Relaxed structures from a DFT study of Zn on Si's site next to a vacancy of Si in Si (Fd-3m)

They can include metastable forms, forms that only their symmetry keeps from distorting, and reference structures, such as a clean host or a free molecule. Many lattices were held, and may come from another functional. Learned potentials proposed many of the starting structures, and made any amorphous part.

A supercell with the defect (214 Si and 1 Zn atoms, charge -2), relaxed in HSE06:
215
Lattice="16.3327 0 0 0 0 16.3327 0 -16.3327 0" pbc="T T T"
Si 0.671 -15.661 0.663
Si 6.108 -15.657 0.665
Si 11.589 -15.661 0.66
Si 14.296 -12.95 0.657
Si 3.389 -12.934 0.663
Si 8.855 -12.937 0.682
Si 0.674 -10.229 0.657
Si 6.123 -10.21 0.679
Si 11.572 -10.218 0.683
Si 3.393 -7.483 0.687
Si 8.844 -7.488 0.682
Si 14.292 -7.487 0.68
Si 0.673 -4.756 0.67
Si 6.113 -4.761 0.69
Si 11.569 -4.764 0.684
Si 3.383 -2.042 0.666
Si 8.851 -2.042 0.688
Si 14.293 -2.042 0.668
Si 4.762 -14.291 2.026
Si 10.229 -14.299 2.032
Si 15.652 -14.298 2.038
Si 2.037 -11.569 2.035
Si 7.491 -11.57 2.038
Si 12.94 -11.585 2.035
Si 10.209 -8.852 2.042
Si 4.761 -8.844 2.041
Si 15.653 -8.846 2.041
Si 2.031 -6.11 2.045
Si 7.482 -6.123 2.045
Si 12.932 -6.131 2.043
Si 4.742 -3.395 2.044
Si 15.651 -3.397 2.042
Si 2.032 -0.68 2.038
Si 7.469 -0.681 2.037
Si 12.94 -0.682 2.042
Si 10.214 -3.401 2.053
Si 8.852 -15.657 3.384
Si 14.297 -15.656 3.415
Si 3.408 -15.649 3.385
Si 0.682 -12.932 3.401
Si 6.125 -12.928 3.394
Si 11.589 -12.946 3.414
Si 3.397 -10.2 3.4
Si 8.85 -10.211 3.406
Si 14.295 -10.213 3.399
Si 0.671 -7.455 3.424
Si 6.12 -7.481 3.408
Si 11.569 -7.49 3.407
Si 8.843 -4.76 3.41
Si 14.292 -4.767 3.401
Si 3.38 -4.747 3.421
Si 0.667 -2.028 3.416
Si 6.102 -2.037 3.411
Si 11.583 -2.042 3.414
Si 2.061 -14.293 4.746
Si 7.5 -14.288 4.748
Si 12.944 -14.304 4.796
Si 4.766 -11.56 4.757
Si 10.22 -11.573 4.763
Si 15.647 -11.575 4.769
Si 2.035 -8.831 4.765
Si 7.487 -8.843 4.765
Si 12.937 -8.85 4.767
Si 4.752 -6.114 4.766
Si 10.209 -6.124 4.77
Si 15.654 -6.068 4.817
Si 2.022 -3.379 4.799
Si 7.473 -3.397 4.767
Si 12.951 -3.412 4.771
Si 4.739 -0.672 4.782
Si 10.208 -0.676 4.761
Si 15.654 -0.67 4.798
Si 11.58 -15.686 6.149
Si 0.717 -15.625 6.124
Si 6.141 -15.648 6.108
Si 3.411 -12.921 6.115
Si 8.858 -12.933 6.126
Si 0.683 -10.203 6.121
Si 6.122 -10.197 6.126
Si 11.583 -10.221 6.135
Si 3.383 -7.459 6.133
Si 8.847 -7.485 6.131
Si 14.292 -7.475 6.131
Si 6.109 -4.755 6.133
Si 11.571 -4.761 6.13
Si 8.849 -2.046 6.123
Si 14.28 -2.043 6.15
Si 14.333 -12.958 6.156
Si 0.644 -4.652 6.234
Si 3.361 -2.013 6.174
Si 4.8 -14.272 7.462
Si 10.223 -14.297 7.489
Si 15.724 -14.307 7.51
Si 7.498 -11.556 7.481
Si 12.942 -11.597 7.496
Si 2.065 -11.542 7.48
Si 4.759 -8.823 7.485
Si 10.221 -8.842 7.488
Si 15.653 -8.843 7.488
Si 2.019 -6.086 7.502
Si 7.47 -6.126 7.488
Si 12.947 -6.102 7.497
Si 4.744 -3.386 7.496
Si 10.188 -3.423 7.494
Si 7.491 -0.679 7.482
Si 12.91 -0.742 7.509
Si 1.995 -0.646 7.569
Si 15.652 -3.21 7.674
Si 8.854 -15.655 8.847
Si 3.449 -15.62 8.818
Zn 14.247 -15.625 8.801
Si 0.725 -12.913 8.817
Si 6.141 -12.917 8.842
Si 3.413 -10.187 8.843
Si 14.297 -10.217 8.848
Si 8.831 -4.781 8.848
Si 11.55 -2.085 8.847
Si 6.128 -2.037 8.848
Si 11.582 -12.954 8.874
Si 8.846 -10.191 8.851
Si 0.67 -7.471 8.855
Si 6.095 -7.458 8.853
Si 11.581 -7.476 8.851
Si 3.34 -4.692 8.867
Si 14.278 -4.715 8.878
Si 0.554 -1.659 9.211
Si 2.074 -14.288 10.175
Si 7.492 -14.29 10.205
Si 4.765 -11.565 10.199
Si 10.209 -11.568 10.201
Si 15.658 -11.594 10.195
Si 2.034 -8.843 10.206
Si 7.465 -8.835 10.206
Si 12.938 -8.849 10.208
Si 4.722 -6.083 10.211
Si 10.197 -6.137 10.213
Si 15.646 -6.1 10.213
Si 7.487 -3.404 10.209
Si 1.968 -3.298 10.246
Si 4.767 -0.673 10.204
Si 10.218 -0.685 10.204
Si 12.919 -14.314 10.26
Si 12.912 -3.392 10.266
Si 0.697 -15.897 11.211
Si 14.407 -1.943 11.351
Si 6.131 -15.652 11.568
Si 11.565 -15.663 11.596
Si 14.29 -12.956 11.561
Si 3.409 -12.931 11.559
Si 8.857 -12.936 11.57
Si 0.671 -10.217 11.558
Si 6.12 -10.209 11.567
Si 11.585 -10.224 11.568
Si 3.387 -7.475 11.569
Si 8.845 -7.502 11.571
Si 14.291 -7.478 11.57
Si 6.129 -4.768 11.571
Si 11.549 -4.775 11.571
Si 0.656 -4.729 11.589
Si 3.435 -2.051 11.587
Si 8.851 -2.041 11.567
Si 15.68 -14.462 12.733
Si 12.972 -0.758 12.842
Si 4.762 -14.293 12.923
Si 10.2 -14.312 12.943
Si 2.032 -11.586 12.915
Si 7.486 -11.575 12.925
Si 12.957 -11.581 12.935
Si 10.217 -8.861 12.928
Si 4.75 -8.847 12.924
Si 15.652 -8.848 12.926
Si 2.026 -6.11 12.927
Si 7.486 -6.135 12.931
Si 12.921 -6.125 12.934
Si 4.783 -3.414 12.943
Si 10.201 -3.41 12.936
Si 15.565 -3.355 12.867
Si 2.01 -0.688 12.852
Si 7.489 -0.683 12.932
Si 3.371 -15.661 14.249
Si 14.298 -15.698 14.208
Si 0.661 -13.029 14.183
Si 0.655 -2.051 14.233
Si 8.839 -15.657 14.306
Si 6.123 -12.935 14.29
Si 11.577 -12.942 14.282
Si 3.388 -10.214 14.285
Si 8.851 -10.216 14.29
Si 14.294 -10.21 14.294
Si 0.674 -7.481 14.29
Si 6.116 -7.49 14.291
Si 11.571 -7.495 14.293
Si 3.398 -4.763 14.291
Si 8.839 -4.767 14.296
Si 14.29 -4.752 14.277
Si 6.13 -2.043 14.298
Si 11.584 -2.039 14.262
Si 2.029 -14.301 15.624
Si 12.958 -14.318 15.607
Si 4.758 -11.57 15.646
Si 10.215 -11.58 15.649
Si 15.66 -11.622 15.597
Si 7.485 -8.851 15.649
Si 2.034 -8.846 15.649
Si 15.639 -6.119 15.646
Si 2.02 -3.392 15.624
Si 12.922 -3.405 15.645
Si 4.739 -0.681 15.628
Si 10.217 -0.693 15.644
Si 15.651 -0.688 15.618
Si 7.481 -14.295 15.658
Si 12.933 -8.854 15.659
Si 4.756 -6.125 15.656
Si 10.208 -6.128 15.653
Si 7.485 -3.404 15.666
